Relaxed structures from a DFT study of N on O's site next to a vacancy of O in Ga2O3 (C2/m)

They can include metastable forms and reference structures, such as a clean host or a free molecule. Learned potentials proposed many of the starting structures, and made any amorphous part.

A periodic cell (Ga68NO100, charge -1), relaxed in DD-r2SCAN (26.5% exact exchange):
169
Lattice="-3.3153 -4.5262 -11.2031 -1.3831 -12.0698 5.6015 -10.7797 6.0349 -5.6015" pbc="T T T"
Ga -13.4 1.502 -15.157
O -12.949 -4.531 -13.393
O -12.937 -1.508 -13.4
O -12.953 1.508 -13.396
Ga -10.088 -2.914 -12.856
Ga -10.035 0.257 -12.842
O -9.127 -4.463 -12.568
O -9.147 -1.377 -12.612
Ga -13.278 -6.045 -12.236
Ga -13.265 -3.011 -12.241
Ga -13.267 -0.002 -12.244
O -11.417 -6.034 -11.554
O -5.343 -4.539 -11.567
O -11.413 -3.013 -11.56
O -11.423 0.005 -11.549
O -13.464 -7.548 -10.845
O -7.386 -6.038 -10.839
O -13.46 -4.536 -10.84
O -7.387 -3.041 -10.83
O -13.447 -1.508 -10.848
Ga -11.609 -10.565 -10.171
Ga -5.508 -6.034 -10.166
Ga -11.588 -4.538 -10.155
Ga -5.503 -3.016 -10.18
Ga -11.57 -1.501 -10.173
Ga -11.602 1.506 -10.169
Ga -11.593 -7.567 -10.143
O -9.706 1.517 -9.882
O -9.688 -7.564 -9.838
O -3.61 -6.04 -9.841
O -9.695 -4.541 -9.831
O -9.698 -1.516 -9.819
Ga -8.715 -3.023 -9.552
Ga -8.67 0.004 -9.614
Ga -8.718 -9.077 -9.547
Ga -8.713 -6.051 -9.55
O -11.938 -12.059 -9.023
O -11.928 -9.067 -9.015
O -5.851 -7.548 -9.008
O -11.922 -6.058 -9.006
O -5.84 -4.532 -9.012
O -11.927 -3.029 -9.014
O -5.832 -1.54 -8.985
O -11.94 -0.003 -9.005
O -11.945 3.016 -9.005
O -8.203 -12.046 -7.858
O -8.332 -9.129 -7.763
O -8.283 -6.081 -7.782
O -8.272 -3.045 -7.785
O -8.288 -0.008 -7.806
Ga -5.315 -10.554 -7.268
Ga -5.382 -4.528 -7.251
Ga -11.467 -3.068 -7.255
Ga -11.463 -0.023 -7.254
Ga -11.478 3.006 -7.25
Ga -11.417 -9.321 -7.236
Ga -5.382 -7.54 -7.247
Ga -11.469 -6.145 -7.243
Ga -5.38 -1.515 -7.231
O -4.385 -12.088 -6.979
O -4.365 -9.03 -6.981
O -10.521 -7.684 -6.96
O -4.394 -6.035 -6.965
O -10.504 -4.596 -6.964
O -10.499 -1.544 -6.955
O -10.494 1.498 -6.965
O -10.494 4.517 -6.968
O -4.399 -3.024 -6.946
Ga -8.598 -1.515 -6.658
Ga -8.593 1.497 -6.656
Ga -8.628 -13.5 -6.6
Ga -8.409 -10.621 -6.579
Ga -8.63 -7.586 -6.62
Ga -8.607 -4.554 -6.639
Ga -2.495 -3.015 -6.644
O -6.684 -13.635 -5.959
O -6.604 -10.479 -5.965
O -12.816 -9.047 -5.952
O -6.72 -7.539 -5.97
O -12.804 -6.048 -5.96
O -6.723 -4.536 -5.968
O -6.727 -1.513 -5.96
O -6.726 1.506 -5.963
N -8.728 -12.029 -5.299
O -8.764 3.016 -5.255
O -8.741 -9.031 -5.227
O -8.768 -6.045 -5.242
O -2.691 -4.524 -5.24
O -8.763 -3.028 -5.243
O -2.689 -1.5 -5.24
O -8.761 -0.004 -5.247
Ga -6.853 -9.036 -4.553
Ga -12.969 -7.559 -4.577
Ga -6.882 -6.031 -4.575
Ga -6.896 -3.009 -4.564
Ga -6.892 0.013 -4.561
Ga -6.94 -12.082 -4.527
Ga -6.898 3.033 -4.547
O -4.988 -15.099 -4.238
O -5.016 -12.071 -4.241
O -4.963 -9.031 -4.231
O -11.076 -7.544 -4.23
O -4.986 -6.028 -4.237
O -11.073 -4.527 -4.24
O -5 -3.005 -4.232
O -11.068 -1.507 -4.239
O -4.996 0.012 -4.232
O -11.067 1.51 -4.241
Ga -4.025 -13.577 -3.96
Ga -4.023 -10.567 -3.957
Ga -10.092 -9.06 -3.965
Ga -3.981 -7.526 -3.952
Ga -10.093 -6.037 -3.951
Ga -4.012 -4.512 -3.952
Ga -10.089 -3.018 -3.952
Ga -10.082 0.001 -3.954
Ga -10.08 3.018 -3.954
Ga -4.011 -1.496 -3.948
O -7.181 -10.526 -3.39
O -7.21 -7.527 -3.412
O -7.223 -4.521 -3.417
O -7.231 -1.496 -3.41
O -7.239 1.521 -3.415
O -3.578 -13.571 -2.195
O -3.567 -10.562 -2.191
O -9.644 -9.061 -2.201
O -3.544 -7.53 -2.189
O -9.629 -6.042 -2.195
O -3.57 -4.506 -2.183
O -9.623 -3.024 -2.194
O -3.577 -1.482 -2.181
O -3.591 1.557 -2.169
Ga -6.777 -4.504 -1.651
Ga -6.762 -10.545 -1.628
Ga -6.77 -7.527 -1.649
Ga -6.777 -1.461 -1.645
O -5.779 -9.031 -1.355
O -5.789 -6.015 -1.36
O -11.862 -4.541 -1.383
O -5.802 -2.987 -1.362
O -5.794 -12.065 -1.345
Ga -3.898 -12.07 -1.035
Ga -3.886 -9.047 -1.045
Ga -9.979 -7.553 -1.049
Ga -3.89 -6.024 -1.039
Ga -9.976 -4.532 -1.043
Ga -3.908 -2.997 -1.032
Ga -3.915 0.039 -1.031
O -2.019 -9.063 -0.364
O -8.109 -7.544 -0.376
O -2.017 -6.031 -0.361
O -8.108 -4.526 -0.368
O -2.029 -3.018 -0.356
O -4.05 -7.538 0.344
O -10.157 -6.04 0.341
O -4.063 -10.558 0.366
O -4.066 -4.53 0.372
Ga -2.189 -10.569 1.034
Ga -2.184 -7.545 1.036
Ga -2.184 -4.524 1.033
O -6.38 -9.053 1.336
O -6.393 -6.047 1.357
Ga -5.394 -7.55 1.616
Ga -5.39 -10.549 1.664
O -2.535 -12.076 2.187
O -2.515 -9.055 2.182
O -2.503 -6.03 2.187
Ga -2.082 -12.078 3.95
Ga -2.077 -9.065 3.951

A periodic cell (Ga68NO100, charge +2, net moment 1 μB), relaxed in r2SCAN:
169
Lattice="-3.3555 -4.5596 -11.2827 -1.3864 -12.1589 5.6413 -10.8701 6.0794 -5.6413" pbc="T T T"
Ga -13.543 1.511 -15.245
O -13.061 -4.565 -13.484
O -13.065 -1.522 -13.488
O -13.076 1.511 -13.484
Ga -10.197 -3.049 -12.95
Ga -10.163 -0.024 -12.946
O -9.211 -4.574 -12.654
O -9.172 -1.548 -12.67
Ga -13.414 -6.081 -12.328
Ga -13.406 -3.045 -12.332
Ga -13.396 -0.006 -12.33
O -11.526 -6.093 -11.615
O -5.447 -4.573 -11.584
O -11.516 -3.048 -11.636
O -11.506 0.003 -11.649
O -13.583 -7.605 -10.902
O -7.472 -6.092 -10.907
O -13.581 -4.56 -10.918
O -7.451 -3.041 -10.942
O -13.552 -1.524 -10.937
Ga -11.683 -10.646 -10.211
Ga -11.695 -7.591 -10.204
Ga -5.584 -6.094 -10.201
Ga -11.697 -4.554 -10.225
Ga -5.584 -3.034 -10.199
Ga -11.677 -1.51 -10.246
Ga -11.657 1.513 -10.245
O -3.667 -6.084 -9.915
O -9.775 -4.545 -9.878
O -9.779 -1.48 -9.926
O -9.749 1.556 -9.923
O -9.779 -7.608 -9.798
Ga -8.779 -9.151 -9.666
Ga -8.803 -3 -9.679
Ga -8.793 -6.067 -9.599
Ga -8.771 0.031 -9.628
O -12.034 -12.171 -9.073
O -12.029 -9.122 -9.063
O -5.942 -7.608 -9.056
O -12.039 -3.025 -9.08
O -5.909 -1.511 -9.07
O -12.038 0.012 -9.085
O -12.024 3.046 -9.091
O -12.027 -6.065 -9.047
O -5.95 -4.567 -9.047
O -8.289 -12.196 -7.859
O -8.23 -9.213 -7.908
O -8.262 -2.936 -7.917
O -8.302 0.042 -7.855
O -8.341 -6.05 -7.785
Ga -5.436 -10.644 -7.308
Ga -11.545 -9.139 -7.295
Ga -5.433 -7.595 -7.296
Ga -11.546 -6.044 -7.27
Ga -5.457 -4.576 -7.285
Ga -11.566 -3.006 -7.314
Ga -5.452 -1.515 -7.296
Ga -11.568 0.02 -7.311
Ga -11.584 3.046 -7.308
O -4.448 -12.166 -7.017
O -10.55 -10.665 -7.029
O -4.463 -9.113 -6.995
O -4.455 -6.08 -6.99
O -10.537 -4.513 -7.021
O -4.484 -3.052 -6.986
O -10.563 -1.496 -7.03
O -10.577 1.54 -7.02
O -10.577 4.578 -7.049
N -10.508 -7.586 -6.941
Ga -8.587 -7.739 -6.833
Ga -8.64 -4.4 -6.85
Ga -8.647 -13.708 -6.706
Ga -8.647 -10.701 -6.691
Ga -2.561 -3.058 -6.701
Ga -8.664 -1.452 -6.695
Ga -8.669 1.55 -6.7
O -6.773 -13.697 -5.999
O -6.765 -10.64 -5.996
O -12.919 -9.134 -6.026
O -6.837 -7.507 -5.995
O -12.927 -6.062 -6.007
O -6.856 -4.644 -5.985
O -6.788 -1.527 -5.99
O -6.79 1.534 -5.995
O -8.819 -12.168 -5.288
O -8.786 -9.126 -5.301
O -2.682 -4.545 -5.292
O -8.82 -3.065 -5.319
O -2.712 -1.5 -5.253
O -8.839 0.007 -5.286
O -8.84 3.052 -5.281
Ga -13.097 -7.665 -4.682
Ga -6.941 -12.16 -4.594
Ga -6.944 -9.131 -4.575
Ga -6.962 -3.038 -4.586
Ga -6.965 0 -4.586
Ga -6.942 3.032 -4.585
O -11.123 -7.612 -4.453
Ga -6.737 -6.074 -4.535
O -11.151 -4.532 -4.377
O -5.055 -15.212 -4.272
O -5.041 -12.159 -4.263
O -5.038 -9.096 -4.269
O -4.917 -6.073 -4.256
O -5.049 -3.063 -4.255
O -11.14 -1.544 -4.275
O -5.061 -0.009 -4.255
O -11.164 1.517 -4.259
Ga -4.068 -13.686 -3.972
Ga -4.056 -10.636 -3.983
Ga -10.116 -9.091 -3.993
Ga -3.971 -7.625 -3.969
Ga -3.965 -4.527 -3.96
Ga -10.132 -3.061 -3.979
Ga -4.077 -1.527 -3.97
Ga -10.176 -0.009 -3.976
Ga -10.178 3.037 -3.975
O -7.303 -7.552 -3.468
Ga -11.015 -6.084 -3.466
O -7.311 -4.601 -3.46
O -7.301 -10.634 -3.429
O -7.324 -1.536 -3.428
O -7.315 1.515 -3.435
O -3.616 -13.689 -2.194
O -3.602 -10.628 -2.204
O -9.706 -9.076 -2.211
O -3.548 -7.596 -2.199
O -9.782 -6.076 -2.162
O -3.539 -4.544 -2.19
O -9.702 -3.059 -2.195
O -3.559 -1.516 -2.204
O -3.531 1.474 -2.217
Ga -6.84 -10.634 -1.653
Ga -6.842 -7.586 -1.669
Ga -6.842 -4.563 -1.666
Ga -6.852 -1.532 -1.653
O -5.852 -12.154 -1.357
O -5.85 -9.104 -1.391
O -5.828 -6.074 -1.411
O -11.966 -4.57 -1.396
O -5.848 -3.048 -1.361
Ga -3.944 -12.152 -1.059
Ga -3.944 -9.102 -1.06
Ga -3.915 -6.077 -1.051
Ga -10.045 -7.604 -0.98
Ga -10.046 -4.542 -0.978
Ga -3.926 -3.038 -1.039
Ga -3.966 -0.012 -1.038
O -2.043 -9.106 -0.385
O -8.164 -7.584 -0.357
O -2.026 -6.077 -0.358
O -8.158 -4.563 -0.344
O -2.036 -3.025 -0.345
O -4.087 -7.601 0.348
O -4.085 -4.562 0.341
O -4.093 -10.657 0.379
O -10.224 -6.077 0.397
Ga -2.218 -10.568 0.966
Ga -2.185 -7.587 1.043
Ga -2.196 -4.563 1.047
O -6.42 -9.131 1.371
O -6.416 -6.102 1.359
Ga -5.448 -10.652 1.667
Ga -5.417 -7.618 1.655
O -2.187 -12.169 2.231
O -2.552 -9.117 2.191
O -2.536 -6.084 2.2
Ga -2.094 -9.115 3.968
Ga -2.153 -12.154 4.118

A periodic cell (Ga68NO100, charge +1), relaxed in r2SCAN:
169
Lattice="-3.3555 -4.5596 -11.2827 -1.3864 -12.1589 5.6413 -10.8701 6.0794 -5.6413" pbc="T T T"
Ga -13.542 -1.511 -15.262
Ga -13.47 1.503 -15.249
O -13.089 -4.564 -13.476
O -13.077 -1.506 -13.486
O -13.024 1.524 -13.48
Ga -10.119 -3.04 -12.913
Ga -10.147 0.003 -12.939
O -9.136 -4.579 -12.637
O -9.119 -1.514 -12.635
Ga -13.438 -6.094 -12.339
Ga -13.415 -3.032 -12.339
Ga -13.421 0.02 -12.345
O -11.523 -6.079 -11.662
O -5.45 -4.558 -11.672
O -11.508 -3.035 -11.655
O -11.516 0.007 -11.666
O -7.437 -6.061 -10.967
O -13.551 -7.582 -10.931
O -13.571 -4.527 -10.894
O -13.564 -1.539 -10.905
Ga -5.561 -6.055 -10.255
Ga -11.701 -4.618 -10.31
Ga -11.694 -1.442 -10.312
Ga -11.683 -10.635 -10.236
Ga -11.664 -7.603 -10.24
Ga -5.386 -2.964 -10.192
Ga -11.676 1.541 -10.232
O -9.767 -4.57 -10.004
O -9.766 -1.475 -9.995
O -9.756 -7.559 -9.918
O -3.651 -6.056 -9.911
O -9.779 1.522 -9.889
Ga -8.783 -9.089 -9.621
Ga -8.74 -6.041 -9.629
Ga -8.753 0.009 -9.605
O -12.016 -12.161 -9.068
O -12.041 -9.108 -9.084
O -5.921 -7.566 -9.088
O -12.042 -6.074 -9.086
O -5.917 -4.482 -9.134
Ga -9.633 -3.024 -9.081
O -12.042 0.009 -9.084
O -12.037 3.046 -9.075
O -11.692 -3.03 -9.044
O -5.97 -1.535 -9.009
O -8.305 -12.059 -7.915
O -8.322 -9.082 -7.851
O -8.323 -6.04 -7.846
O -8.4 -3.03 -7.779
O -8.342 -0.009 -7.818
Ga -5.443 -10.632 -7.287
Ga -11.578 -9.102 -7.308
Ga -5.452 -7.582 -7.31
Ga -11.59 -6.07 -7.306
Ga -5.461 -4.53 -7.333
Ga -5.445 -1.51 -7.268
Ga -11.582 0.009 -7.307
Ga -11.568 3.042 -7.305
Ga -5.518 -13.699 -7.212
Ga -11.649 -3.03 -7.158
O -4.473 -12.171 -7.002
O -10.581 -10.615 -7.029
O -4.455 -9.101 -7.013
O -10.587 -7.579 -7.019
O -4.462 -6.05 -7.044
O -10.589 -4.536 -7.035
O -4.436 -3.032 -7.025
O -10.586 -1.528 -7.029
O -10.583 1.52 -7.004
O -10.577 4.561 -6.999
Ga -8.59 -13.55 -6.823
Ga -8.677 -10.584 -6.673
Ga -8.673 -7.575 -6.696
Ga -2.525 -3.033 -6.695
Ga -8.674 1.525 -6.68
Ga -8.665 -4.565 -6.616
Ga -8.662 -1.497 -6.607
O -6.786 -10.607 -6.004
O -12.9 -9.114 -5.992
O -6.785 -7.578 -6.005
O -12.906 -6.061 -5.979
O -6.779 -4.545 -6.007
O -6.781 -1.524 -5.962
O -6.784 1.509 -5.985
N -6.909 -13.757 -5.925
O -8.876 -12.071 -5.302
O -8.845 -9.085 -5.283
O -8.842 -6.065 -5.278
O -2.696 -4.567 -5.29
O -2.696 -1.524 -5.3
O -8.835 3.036 -5.268
O -8.844 -3.037 -5.23
O -8.843 0 -5.248
Ga -6.974 -12.213 -4.621
Ga -6.957 -9.138 -4.597
Ga -13.071 -7.594 -4.589
Ga -6.936 -6.096 -4.596
Ga -6.95 -3.05 -4.566
Ga -6.95 0 -4.563
Ga -6.95 3.036 -4.585
O -5.047 -9.127 -4.26
O -11.168 -7.592 -4.253
O -5.027 -6.1 -4.278
O -11.18 -4.56 -4.269
O -5.041 -3.078 -4.286
O -11.183 -1.524 -4.272
O -11.174 1.528 -4.26
O -4.931 -15.191 -4.226
O -5.032 -12.172 -4.235
O -5.037 -0.027 -4.248
Ga -3.973 -13.646 -3.958
Ga -4.066 -10.646 -3.962
Ga -10.175 -9.116 -3.975
Ga -4.052 -7.617 -3.972
Ga -10.177 -6.075 -3.97
Ga -4.032 -4.585 -3.989
Ga -4.054 -1.562 -4.047
Ga -10.201 0 -3.965
Ga -10.197 -3.041 -3.948
O -7.303 -10.667 -3.445
O -7.303 -7.611 -3.443
O -7.287 -4.582 -3.434
O -7.284 -1.523 -3.411
O -7.26 1.52 -3.401
O -3.539 -1.637 -2.286
O -3.527 -13.662 -2.188
O -3.539 -10.622 -2.197
O -9.702 -9.121 -2.199
O -3.532 -7.642 -2.211
O -9.696 -6.08 -2.203
O -3.562 -4.603 -2.217
O -9.697 -3.042 -2.197
O -3.658 1.482 -2.174
Ga -6.85 -10.656 -1.673
Ga -6.842 -7.611 -1.672
Ga -6.817 -4.583 -1.662
Ga -6.806 -1.534 -1.649
O -5.827 -12.153 -1.353
O -5.853 -9.134 -1.376
O -5.821 -6.106 -1.39
O -11.953 -4.56 -1.362
O -5.821 -3.061 -1.381
Ga -3.867 -0.157 -1.225
Ga -3.909 -6.111 -1.055
Ga -3.917 -3.106 -1.054
Ga -3.915 -12.151 -1.039
Ga -3.965 -9.129 -1.027
Ga -10.045 -7.601 -1.047
Ga -10.047 -4.56 -1.047
O -8.16 -7.608 -0.354
O -2.037 -6.09 -0.352
O -8.156 -4.556 -0.363
O -2.037 -3.041 -0.363
O -2.094 -9.121 -0.287
O -4.102 -7.596 0.35
O -4.11 -10.644 0.379
O -10.197 -6.089 0.356
O -4.089 -4.563 0.356
Ga -2.207 -4.549 1.05
Ga -2.232 -10.641 1.108
Ga -2.235 -7.594 1.111
O -6.429 -6.039 1.345
O -6.42 -9.113 1.388
Ga -5.46 -7.564 1.612
Ga -5.458 -10.65 1.66
O -2.583 -12.167 2.231
O -2.554 -6.057 2.218
O -2.577 -9.121 2.257
Ga -2.071 -12.153 3.994

A periodic cell (Ga68NO100, charge -1), relaxed in r2SCAN:
169
Lattice="-3.3555 -4.5596 -11.2827 -1.3864 -12.1589 5.6413 -10.8701 6.0794 -5.6413" pbc="T T T"
Ga -13.523 1.513 -15.263
O -13.057 -4.564 -13.487
O -13.045 -1.519 -13.495
O -13.061 1.519 -13.491
Ga -10.183 -2.934 -12.95
Ga -10.127 0.263 -12.935
O -9.215 -4.496 -12.659
O -9.235 -1.385 -12.703
Ga -13.397 -6.089 -12.324
Ga -13.384 -3.034 -12.329
Ga -13.386 -0.002 -12.331
O -11.52 -6.079 -11.634
O -5.399 -4.571 -11.646
O -11.516 -3.035 -11.639
O -11.525 0.006 -11.629
O -13.583 -7.605 -10.924
O -7.458 -6.082 -10.919
O -13.578 -4.569 -10.919
O -7.459 -3.063 -10.91
O -13.565 -1.519 -10.927
Ga -5.558 -3.039 -10.25
Ga -11.711 -10.644 -10.244
Ga -11.695 -7.623 -10.213
Ga -5.564 -6.079 -10.236
Ga -11.69 -4.572 -10.226
Ga -11.672 -1.512 -10.244
Ga -11.704 1.517 -10.24
O -9.791 1.528 -9.957
O -9.775 -7.62 -9.906
O -3.651 -6.085 -9.908
O -9.782 -4.575 -9.899
O -9.785 -1.527 -9.887
Ga -8.747 0.005 -9.682
Ga -8.797 -9.144 -9.614
Ga -8.793 -6.096 -9.615
Ga -8.796 -3.046 -9.617
O -12.049 -12.147 -9.087
O -12.039 -9.136 -9.079
O -5.918 -7.604 -9.072
O -12.034 -6.103 -9.069
O -5.907 -4.566 -9.076
O -12.039 -3.051 -9.078
O -5.9 -1.55 -9.051
O -12.052 -0.003 -9.069
O -12.057 3.038 -9.07
O -8.267 -12.137 -7.912
O -8.355 -0.007 -7.862
O -8.398 -9.195 -7.818
O -8.347 -6.125 -7.837
O -8.337 -3.066 -7.84
Ga -5.368 -10.632 -7.322
Ga -11.512 -9.394 -7.289
Ga -5.434 -7.595 -7.3
Ga -11.567 -6.191 -7.296
Ga -5.433 -4.562 -7.305
Ga -11.565 -3.091 -7.309
Ga -5.431 -1.526 -7.287
Ga -11.561 -0.023 -7.308
Ga -11.577 3.029 -7.304
O -4.428 -12.177 -7.03
O -4.409 -9.097 -7.032
O -10.611 -7.741 -7.012
O -4.438 -6.08 -7.017
O -10.594 -4.63 -7.016
O -4.443 -3.046 -6.998
O -10.589 -1.555 -7.006
O -10.584 1.51 -7.018
O -10.584 4.55 -7.019
Ga -8.706 -7.642 -6.668
Ga -8.682 -4.587 -6.687
Ga -2.524 -3.038 -6.692
Ga -8.673 -1.526 -6.707
Ga -8.668 1.509 -6.704
Ga -8.705 -13.601 -6.648
Ga -8.487 -10.699 -6.627
O -6.743 -13.734 -5.999
O -6.665 -10.56 -6.005
O -12.921 -9.115 -5.993
O -6.779 -7.595 -6.01
O -12.91 -6.093 -6
O -6.782 -4.569 -6.008
O -6.786 -1.523 -6
O -6.785 1.518 -6.003
N -8.801 -12.121 -5.338
O -8.817 -9.099 -5.265
O -8.843 -6.089 -5.282
O -2.72 -4.558 -5.279
O -8.838 -3.049 -5.283
O -2.717 -1.512 -5.279
O -8.836 -0.003 -5.287
O -8.838 3.039 -5.294
Ga -6.999 -12.171 -4.563
Ga -6.912 -9.103 -4.584
Ga -13.075 -7.614 -4.608
Ga -6.941 -6.075 -4.606
Ga -6.954 -3.031 -4.595
Ga -6.95 0.014 -4.593
Ga -6.956 3.056 -4.578
O -5.032 -15.211 -4.266
O -5.06 -12.16 -4.269
O -5.007 -9.099 -4.26
O -11.168 -7.599 -4.258
O -5.03 -6.073 -4.265
O -11.163 -4.56 -4.268
O -5.045 -3.027 -4.26
O -11.159 -1.518 -4.266
O -5.039 0.012 -4.26
O -11.157 1.522 -4.27
Ga -4.061 -13.677 -3.986
Ga -4.058 -10.645 -3.982
Ga -10.177 -9.126 -3.991
Ga -4.017 -7.583 -3.979
Ga -10.176 -6.081 -3.977
Ga -4.048 -4.546 -3.978
Ga -10.171 -3.04 -3.977
Ga -4.047 -1.508 -3.974
Ga -10.164 0.002 -3.979
Ga -10.162 3.041 -3.98
O -7.252 -10.605 -3.416
O -7.28 -7.583 -3.437
O -7.292 -4.554 -3.442
O -7.3 -1.506 -3.434
O -7.307 1.533 -3.439
O -3.598 -13.671 -2.21
O -3.587 -10.64 -2.206
O -9.713 -9.128 -2.216
O -3.565 -7.586 -2.204
O -9.697 -6.086 -2.211
O -3.591 -4.54 -2.199
O -9.691 -3.046 -2.208
O -3.598 -1.494 -2.196
O -3.614 1.568 -2.184
Ga -6.824 -7.582 -1.663
Ga -6.831 -4.537 -1.665
Ga -6.831 -1.471 -1.659
Ga -6.817 -10.623 -1.643
O -5.841 -12.155 -1.358
O -5.825 -9.098 -1.368
O -5.835 -6.059 -1.37
O -11.955 -4.574 -1.395
O -5.849 -3.009 -1.374
Ga -3.917 -9.114 -1.053
Ga -10.058 -7.609 -1.057
Ga -10.055 -4.566 -1.052
Ga -3.93 -12.159 -1.044
Ga -3.921 -6.069 -1.048
Ga -3.94 -3.02 -1.04
Ga -3.947 0.038 -1.04
O -2.034 -9.13 -0.364
O -8.171 -7.6 -0.376
O -2.032 -6.075 -0.361
O -8.171 -4.56 -0.368
O -2.045 -3.04 -0.356
O -4.082 -7.593 0.344
O -10.235 -6.084 0.341
O -4.094 -10.636 0.366
O -4.097 -4.563 0.371
Ga -2.204 -10.646 1.043
Ga -2.199 -7.6 1.044
Ga -2.199 -4.557 1.042
O -6.426 -9.12 1.347
O -6.441 -6.092 1.373
Ga -5.432 -7.606 1.631
Ga -5.429 -10.627 1.679
O -2.561 -12.164 2.202
O -2.541 -9.121 2.197
O -2.529 -6.074 2.202
Ga -2.093 -12.167 3.976
Ga -2.088 -9.132 3.977
